Relaxed crystal structures

In2SiTe5 (P-3m1), relaxed in r2SCAN+rVV10:
{"group": "P-3m1", "cell": {"a": 4.027, "c": 18.483}, "sites": [["In", "2d", "1/3", "2/3", 0.391], ["Si", "1a", 0, 0, 0], ["Te", "1b", 0, 0, 0.5], ["Te", "2d", "1/3", "2/3", 0.6977], ["Te", "2d", "1/3", "2/3", 0.9164]]}

In2SiTe5 (Imm2), relaxed in r2SCAN+rVV10:
{"group": "Imm2", "cell": {"a": 21.004, "b": 4.152, "c": 6.273}, "sites": [["Si", "2a", 0, 0, 0], ["Te", "2b", 0, 0.5, 0.2531], ["Te", "4c", 0.0899, 0, 0.7386], ["In", "4c", 0.1926, 0, 0.01], ["Te", "4c", 0.1863, 0.5, 0.3163]]}

In2SiTe5 (Cmc21), relaxed in r2SCAN+rVV10:
{"group": "Cmc2_1", "cell": {"a": 21.1, "b": 7.476, "c": 7.008}, "sites": [["In", "8b", 0.1922, 0.1671, 0], ["Si", "4a", 0, 0.1493, 0.0186], ["Te", "4a", 0, 0.1654, 0.6511], ["Te", "8b", 0.0879, 0.3428, 0.1445], ["Te", "8b", 0.1867, 0.2021, 0.5966]]}

In2SiTe5 (P21), relaxed in r2SCAN+rVV10:
{"group": "P2_1", "cell": {"a": 11.211, "b": 7.038, "c": 7.358, "beta": 108.7}, "sites": [["In", "2a", 0.8179, 0.985, 0.258], ["Si", "2a", 0.2022, 0.0002, 0.4312], ["In", "2a", 0.3974, 0.995, 0.0538], ["Te", "2a", 0.827, 0.3957, 0.2503], ["Te", "2a", -0.0266, 0.3515, 0.8303], ["Te", "2a", 0.2089, 0.3548, 0.4034], ["Te", "2a", 0.3959, 0.3996, 0.0669], ["Te", "2a", 0.603, 0.3454, 0.5975]]}

In2SiTe5 (C2221), relaxed in r2SCAN+rVV10:
{"group": "C222_1", "cell": {"a": 28.29, "b": 6.288, "c": 6.273}, "sites": [["Si", "4a", 0.0438, 0, 0], ["In", "4a", 0.1366, 0.5, 0], ["In", "4a", 0.2472, 0, 0], ["Te", "4b", 0, 0.2493, 0.25], ["Te", "8c", 0.0889, 0.2235, 0.7378], ["Te", "8c", 0.1892, 0.2299, 0.2844]]}

In2SiTe5 (P42/m), relaxed in r2SCAN+rVV10:
{"group": "P4_2/m", "cell": {"a": 6.142, "c": 30.134}, "sites": [["Si", "4g", 0, 0, 0.052], ["In", "4i", 0.5, 0, 0.1402], ["In", "2e", 0, 0, 0.25], ["In", "2f", 0.5, 0.5, 0.25], ["Te", "4j", 0.227, 0.228, 0], ["Te", "8k", 0.224, 0.7252, 0.0947], ["Te", "8k", 0.2218, 0.2803, 0.1915]]}

In2SiTe5 (P-1), relaxed in r2SCAN+rVV10:
{"group": "P-1", "cell": {"a": 7.111, "b": 11.872, "c": 13.96, "alpha": 97.66, "beta": 84.47, "gamma": 90.01}, "sites": [["Si", "2i", 0.9839, 0.0133, 0.0838], ["Si", "2i", 0.4871, 0.5133, 0.0842], ["In", "2i", 0.0026, 0.3307, -0.0006], ["In", "2i", 0.4998, 0.1688, 0.0003], ["Te", "2i", 0.3104, 0.0215, 0.1369], ["Te", "2i", 0.8043, 0.1944, 0.1394], ["Te", "2i", 0.8036, 0.8506, 0.1408], ["Te", "2i", 0.8168, 0.5211, 0.136], ["Te", "2i", 0.305, 0.6938, 0.1394], ["Te", "2i", 0.3043, 0.3509, 0.1407], ["In", "2i", 0.2664, -0.0092, 0.4909], ["In", "2i", 0.2627, 0.5082, 0.5086], ["Te", "2i", 0.5366, 0.0801, 0.3668], ["Te", "2i", 0.514, 0.5839, 0.3689], ["Te", "2i", 1.0021, 0.1832, 0.5749], ["Te", "2i", 0.9703, 0.6828, 0.5768]]}

In2SiTe5 (P-1), no spin, relaxed in r2SCAN+rVV10:
{"group": "P-1", "cell": {"a": 10.99, "b": 12.238, "c": 9.788, "alpha": 100.67, "beta": 116.61, "gamma": 96.11}, "sites": [["In", "2i", 0.2703, 0.5944, 0.4991], ["In", "2i", 0.3747, 0.8086, 0.8877], ["In", "2i", 0.1511, 0.4263, 0.8063], ["In", "2i", 0.0405, 0.8474, 0.2445], ["Si", "2i", 0.2996, 0.0936, 0.6805], ["Si", "2i", 0.3048, 0.3112, 0.2133], ["Te", "2i", 0.074, 0.1761, 0.0815], ["Te", "2i", 0.1099, 0.623, 0.1984], ["Te", "2i", 0.3804, 0.4531, 1.0973], ["Te", "2i", 0.2446, 0.9955, 0.8548], ["Te", "2i", 0.1029, 0.2085, 0.5905], ["Te", "2i", 0.1337, 0.6212, 0.6887], ["Te", "2i", 0.3433, 0.3853, 0.492], ["Te", "2i", 0.2945, 0.9976, 0.4292], ["Te", "2i", 0.5067, 0.2044, 0.3155], ["Te", "2i", 0.5385, 0.2172, 0.8118]]}

In2SiTe5 (Cc), relaxed in r2SCAN+rVV10:
{"group": "Cc", "cell": {"a": 7.422, "b": 21.202, "c": 8.425, "beta": 123.84}, "sites": [["In", "4a", 0.993, 0.9115, 0.99], ["Si", "4a", -0.0085, 0.1031, 0.0108], ["In", "4a", 0.5148, 0.1996, 1.0005], ["Te", "4a", 0.2577, 0.9121, 0.4037], ["Te", "4a", 0.721, 0.9837, 0.3633], ["Te", "4a", 0.2689, 0.102, 0.3657], ["Te", "4a", 0.7296, 0.1974, 0.4012], ["Te", "4a", 0.2777, 0.2972, 0.3665]]}

In2SiTe5 (C2221), relaxed in r2SCAN+rVV10:
{"group": "C222_1", "cell": {"a": 28.184, "b": 6.404, "c": 6.154}, "sites": [["Si", "4a", 0.044, 0, 0], ["In", "4a", 0.1339, 0, 0.5], ["In", "4a", 0.2474, 0, 0], ["Te", "4b", 0, 0.2461, 0.25], ["Te", "8c", 0.0905, 0.2677, 0.7904], ["Te", "8c", 0.1888, 0.2797, 0.2317]]}

In2SiTe5 (P21/c), relaxed in r2SCAN+rVV10:
{"group": "P2_1/c", "cell": {"a": 7.432, "b": 21.742, "c": 7.327, "beta": 109.03}, "sites": [["Si", "4e", 0.9543, 0.0397, 0.0863], ["Te", "4e", 0.8267, -0.0006, 0.3464], ["Te", "4e", 0.2586, 0.0978, 0.2464], ["Te", "4e", 0.6964, 0.0828, 0.8001], ["In", "4e", 0.1052, 0.1968, 0.3857], ["In", "4e", 0.5967, 0.1933, 0.9228], ["Te", "4e", 0.7066, 0.1891, 0.3284], ["Te", "4e", 0.1944, 0.1847, 0.7887]]}

In2SiTe5 (P-1), no spin, relaxed in r2SCAN+rVV10:
{"group": "P-1", "cell": {"a": 12.218, "b": 8.577, "c": 7.721, "alpha": 90.81, "beta": 55.57, "gamma": 75.52}, "sites": [["In", "2i", 0.1095, 0.837, 0.0632], ["In", "2i", 0.0878, 0.3431, 0.0761], ["Si", "2i", 0.3305, 0.0309, 0.1644], ["Te", "2i", 0.8202, 0.9402, 0.2258], ["Te", "2i", 0.8008, 0.4527, 0.2278], ["Te", "2i", 0.2207, 0.8058, 0.29], ["Te", "2i", 0.163, 0.3193, 0.3514], ["Te", "2i", 0.4885, 0.0076, 0.7615]]}

In2SiTe5 (P-1), relaxed in r2SCAN+rVV10:
{"group": "P-1", "cell": {"a": 7.102, "b": 7.038, "c": 61.853, "alpha": 89.66, "beta": 86.9, "gamma": 120.31}, "sites": [["Te", "1a", 0, 0, 0], ["Te", "1d", 0.5, 0, 0], ["In", "2i", 0.4568, 0.4563, 0.0499], ["In", "2i", -0.0489, 0.4559, 0.0499], ["Te", "2i", 0.0263, 0.0984, 0.0476], ["Te", "2i", 0.3857, 0.8227, 0.0529], ["Te", "2i", 0.7343, 0.4808, 0.0128], ["Te", "2i", 0.6682, 0.4182, 0.0847], ["Te", "2i", 0.3925, -0.1135, 0.0989], ["In", "2i", -0.103, 0.4379, 0.1466], ["In", "2i", 0.4143, 0.4536, 0.1459], ["Te", "2i", 0.4638, 0.0812, 0.1504], ["Te", "2i", 0.8436, 0.8036, 0.1397], ["Te", "2i", 0.1584, 0.4222, 0.1104], ["Te", "2i", 0.1456, 0.4504, 0.1807], ["In", "2i", 0.04, -0.0525, 0.1856], ["Si", "2i", 0.1728, 0.0968, 0.2473], ["Si", "2i", 0.148, 0.0827, 0.2847], ["In", "2i", 0.4917, 0.7539, 0.2661], ["In", "2i", 0.8247, 0.4221, 0.2658], ["Te", "2i", 0.8395, 0.0974, 0.2354], ["Te", "2i", 0.1831, 0.7622, 0.2353], ["Te", "2i", 0.5194, 0.4396, 0.2345], ["Te", "2i", 0.4777, 0.0791, 0.2968], ["Te", "2i", 0.1387, 0.417, 0.2967], ["Te", "2i", 0.7996, 0.7366, 0.2966], ["Si", "2i", 0.0932, 0.0536, 0.3642], ["Si", "2i", 0.0689, 0.0389, 0.4017], ["In", "2i", 0.4141, 0.7123, 0.383], ["In", "2i", 0.7479, 0.3802, 0.3829], ["Te", "2i", 0.7634, 0.0582, 0.3522], ["Te", "2i", 0.1015, 0.7185, 0.3522], ["Te", "2i", 0.4413, 0.3984, 0.3522], ["Te", "2i", 0.3987, 0.0342, 0.4137], ["Te", "2i", 0.0604, 0.374, 0.4137], ["Te", "2i", 0.7208, 0.6943, 0.4137], ["Si", "2i", 0.0121, 0.0073, 0.4813], ["In", "2i", 0.3331, 0.6661, 0.5], ["Te", "2i", 0.6823, 0.012, 0.4693], ["Te", "2i", 0.0204, 0.6722, 0.4692], ["Te", "2i", 0.3603, 0.352, 0.4692]]}

In2SiTe5 (P2221), relaxed in r2SCAN+rVV10:
{"group": "P222_1", "cell": {"a": 6.28, "b": 28.377, "c": 6.258}, "sites": [["In", "2c", 0, 0.0468, 0.25], ["In", "2c", 0, 0.2751, 0.25], ["In", "2c", 0, 0.8374, 0.25], ["In", "2d", 0.5, 0.1599, 0.25], ["Si", "2c", 0, 0.6329, 0.25], ["Si", "2d", 0.5, 0.5448, 0.25], ["Te", "2a", 0.2918, 0, 0], ["Te", "2b", 0.7414, 0.5, 0], ["Te", "4e", 0.2428, 0.413, 0.9965], ["Te", "4e", 0.2641, 0.3229, 0.5247], ["Te", "4e", 0.2721, 0.1003, 0.5283], ["Te", "4e", 0.2799, 0.2221, 0.9777]]}
